Relaxed structures from a DFT study of these cases:
- bulk polar (Pca21) Hf0.5Zr0.5O2; ordered alloy, stress-free
- bulk fcc Ag; stress-free
- a shorted capacitor of polar (Pca21) Hf0.5Zr0.5O2 (001) between Ag(111) electrodes; 8 cation planes thick, ordered alloy, fcc Ag strained to fit the film, abrupt single-domain model

They can include metastable forms, forms that only their symmetry keeps from distorting, and reference structures, such as a clean host or a free molecule. Many lattices were held, and may come from another functional. Learned potentials proposed many of the starting structures, and made any amorphous part.

The film's bulk crystal (Hf0.5Zr0.5O2), relaxed in r2SCAN+rVV10 with the lattice free:
{"group": "P2_1", "cell": {"a": 5.035, "b": 5.057, "c": 5.245, "beta": 90.02}, "sites": [["Hf", "2a", 0.2313, 0.5024, 0.0323], ["O", "2a", 0.0391, 0.2527, 0.7363], ["O", "2a", 0.0406, 0.7524, 0.7679], ["O", "2a", 0.4248, 0.3683, 0.3682], ["O", "2a", 0.4309, 0.8631, 0.1308], ["Zr", "2a", 0.2336, 0.0011, 0.4682]]}

A periodic stack of film and electrode (50 Ag, 24 Hf, 96 O and 24 Zr atoms), relaxed in r2SCAN+rVV10 with its third lattice vector free:
194
Lattice="5.2453 0 0 0.0046 15.1053 0 2.5972 7.2445 32.4003" pbc="T T T"
Zr 2.478 2.428 0.04
Hf 5.105 5.116 0.071
O 0.666 1.527 0.448
O 3.304 6.012 0.426
O 3.332 10.963 0.538
O 3.413 0.793 0.646
O 0.778 6.765 0.638
O 0.698 11.676 0.595
O 4.022 3.567 1.039
O 1.376 3.984 1.044
O 4.05 8.622 1.244
O 1.416 14.035 1.242
O 1.395 9.084 1.283
O 4.044 13.57 1.279
Hf 5.392 2.576 2.351
Zr 2.769 5 2.352
Hf 0.237 7.68 2.496
Zr 2.854 10.034 2.487
Hf 0.238 12.638 2.482
Zr 2.864 14.992 2.512
O 1.953 1.664 2.971
O 4.59 5.915 2.994
O 1.967 6.667 3.141
O 2.009 11.736 3.145
O 4.6 0.915 3.163
O 4.636 10.947 3.162
O 3.852 3.597 3.593
O 1.207 3.963 3.598
O 3.925 8.6 3.74
O 1.283 14.064 3.744
O 1.295 9.037 3.761
O 3.943 13.625 3.761
Zr 2.48 2.601 4.903
Hf 5.102 4.94 4.898
Zr 2.491 7.651 5.014
Hf 5.119 9.966 5.021
Zr 2.499 12.68 5.034
Hf 5.118 14.997 5.006
O 0.723 1.625 5.613
O 3.351 5.9 5.58
O 0.692 6.655 5.617
O 3.343 10.934 5.648
O 3.324 15.974 5.591
O 0.713 11.696 5.673
O 4.058 3.56 6.157
O 1.412 3.987 6.156
O 4.049 8.597 6.264
O 1.404 9.013 6.269
O 4.052 13.642 6.271
O 1.406 14.056 6.264
Hf 5.452 2.619 7.454
Zr 2.827 4.947 7.461
Hf 5.452 7.64 7.513
Zr 2.829 9.986 7.54
Hf 5.454 12.684 7.531
Zr 2.829 15.032 7.523
O 4.602 5.918 8.144
O 1.989 6.685 8.112
O 4.619 16.003 8.14
O 1.978 16.77 8.118
O 4.617 10.955 8.18
O 1.989 11.732 8.152
O 3.905 3.566 8.715
O 1.26 3.994 8.717
O 3.915 8.597 8.777
O 1.266 9.016 8.781
O 3.913 13.646 8.778
O 1.271 14.065 8.778
Zr 2.484 2.607 10.007
Hf 5.104 4.935 9.997
Zr 2.486 7.635 10.039
Hf 5.108 9.969 10.045
Hf 5.108 15.012 10.029
Zr 2.49 12.674 10.051
O 3.323 5.879 10.626
O 5.935 6.671 10.649
O 3.316 10.911 10.642
O 3.318 15.957 10.622
O 5.944 16.751 10.649
O 5.936 11.717 10.665
O 4.045 3.555 11.264
O 1.4 3.994 11.264
O 4.041 8.584 11.302
O 1.398 9.022 11.302
O 4.047 13.632 11.301
O 1.396 14.065 11.298
Zr 2.835 4.964 12.53
Hf 5.462 7.634 12.542
Hf 5.464 12.674 12.548
Zr 2.835 15.029 12.548
Hf 5.466 17.714 12.515
Zr 2.838 9.991 12.56
O 4.66 5.857 13.099
O 2.033 6.744 13.088
O 4.671 10.884 13.092
O 2.036 11.782 13.091
O 4.661 15.942 13.102
O 2.032 16.821 13.083
O 3.937 3.539 13.811
O 1.284 4.013 13.811
O 3.941 8.561 13.838
O 1.295 9.036 13.836
O 3.932 13.611 13.829
O 1.293 14.082 13.828
Hf 5.078 4.933 15.022
Hf 5.089 9.967 15.022
Hf 5.079 15.007 15.021
Zr 2.473 17.734 15.026
Zr 2.463 7.651 15.065
Zr 2.461 12.678 15.065
O 3.205 5.777 15.397
O 5.81 6.796 15.424
O 3.213 10.802 15.384
O 5.8 11.838 15.405
O 3.216 15.879 15.42
O 5.837 16.861 15.437
O 1.316 4.054 16.379
O 3.97 8.577 16.404
O 6.553 9.11 16.402
O 3.976 13.61 16.374
O 6.557 14.162 16.368
O 3.964 18.629 16.389
Zr 2.825 5.074 17.42
Hf 5.453 7.529 17.392
Zr 2.844 10.138 17.419
Hf 5.469 12.593 17.373
Zr 2.83 15.144 17.424
Hf 5.469 17.579 17.374
O 2.132 11.978 17.495
O 2.112 6.91 17.579
O 4.711 5.725 17.66
O 4.713 10.814 17.707
O 4.711 15.798 17.681
O 2.099 16.954 17.702
Ag 1.949 13.251 19.972
Ag 4.602 14.511 19.962
Ag 4.534 5.646 20.113
Ag 1.921 7.211 20.088
Ag 4.554 8.647 20.055
Ag 4.546 11.646 20.149
Ag 1.891 19.221 20.106
Ag 1.921 10.06 20.206
Ag 1.905 16.212 20.167
Ag 4.522 17.868 20.16
Ag 3.642 13.179 22.331
Ag 6.278 14.677 22.335
Ag 3.732 16.162 22.295
Ag 6.291 5.686 22.361
Ag 3.654 7.146 22.365
Ag 6.238 8.635 22.425
Ag 3.703 10.18 22.403
Ag 6.338 11.675 22.356
Ag 6.302 17.702 22.388
Ag 3.639 19.285 22.408
Ag 2.785 8.685 24.626
Ag 5.409 13.201 24.604
Ag 2.793 14.679 24.6
Ag 5.408 16.192 24.624
Ag 2.836 17.713 24.59
Ag 5.455 19.249 24.6
Ag 2.764 5.66 24.671
Ag 5.378 7.184 24.674
Ag 5.422 10.189 24.668
Ag 2.789 11.718 24.667
Ag 7.169 16.218 26.837
Ag 7.179 7.174 26.899
Ag 4.513 8.686 26.95
Ag 7.135 10.195 26.934
Ag 4.533 11.696 26.924
Ag 7.137 13.209 26.924
Ag 4.55 14.713 26.875
Ag 4.603 17.774 26.874
Ag 7.214 19.161 26.891
Ag 4.559 20.731 26.878
Ag 3.665 16.29 29.009
Ag 6.325 20.645 29.032
Ag 3.722 7.16 29.141
Ag 3.757 13.383 29.146
Ag 6.329 14.746 29.127
Ag 6.394 8.506 29.158
Ag 3.532 10.125 29.173
Ag 6.18 11.807 29.177
Ag 6.301 17.753 29.21
Ag 3.676 19.221 29.183
O 5.391 9.976 30.594
O 2.764 11.984 30.634
O 6.449 16.073 31.069
O 3.75 21.041 31.081
O 3.815 16.277 31.178
O 6.365 21.042 31.179
Zr 5.115 15.182 32.285
Zr 5.095 20.019 32.339
Hf 7.73 21.988 32.333
Hf 7.722 17.137 32.382
